Relaxed surfaces of YVO4 (I41/a)

Miller indices refer to the conventional cell with roughly a = 5.1 Å, c = 11.4 Å. A slab's termination, or an adsorbate's site, needn't be the most stable one. Unless it was free, the lattice is the bulk crystal's, which may come from another functional.

A (211) slab (40 O, 10 V and 10 Y atoms), relaxed in r2SCAN+rVV10:
60
Lattice="6.6104 0 0 0.9042 9.6526 0 0 0 28.881" pbc="T T F"
O 3.168 7.261 7.583
V 2.906 7.899 9.014
O 1.603 9.163 9.021
O 5.683 3.132 9.783
Y 0.532 1.482 9.937
O 6.099 5.763 9.893
O 4.377 8.134 9.973
O 2.774 1.447 10.112
O 2.075 6.834 10.112
Y 6.675 7.897 10.324
O 5.335 0.504 10.715
V 5.475 4.506 10.769
V 3.831 1.069 11.372
O 3.868 4.994 11.365
Y 3.486 7.252 11.937
O 1.151 1.75 12.097
O 1.517 8.724 12.053
O 6.498 4.158 12.158
O 3.996 2.485 12.348
O 5.804 7.029 12.276
O 4.248 9.462 12.453
Y 2.174 3.905 12.554
O 1.725 6.151 12.987
V 0.666 0.423 13.098
V 6.801 6.632 13.61
O 5.76 0.917 13.723
Y 5.457 3.202 14.109
O 3.534 4.573 14.266
O 4.053 7.261 14.274
O 1.179 2.953 14.418
O 1.627 0.009 14.463
O 6.268 5.353 14.607
O 6.787 8.041 14.615
Y 4.864 9.413 14.772
O 3.657 2.045 15.158
V 3.52 5.983 15.271
V 2.14 2.539 15.783
O 1.985 6.463 15.894
Y 1.536 8.709 16.327
O 6.073 3.152 16.428
O 5.421 0.476 16.533
O 4.517 5.586 16.605
O 3.823 8.457 16.723
O 1.655 1.212 16.784
O 2.194 3.89 16.828
Y 6.835 5.362 16.944
V 5.585 1.893 17.509
O 6.453 7.62 17.516
V 4.846 8.108 18.112
O 4.082 2.458 18.166
Y 3.646 4.717 18.557
O 6.643 1.514 18.769
O 1.635 5.78 18.769
Y 2.274 1.479 18.944
O 5.944 4.48 18.908
O 4.222 6.851 18.988
O 4.638 9.483 19.098
O 2.108 3.451 19.86
V 0.805 4.715 19.867
O 0.543 5.353 21.298
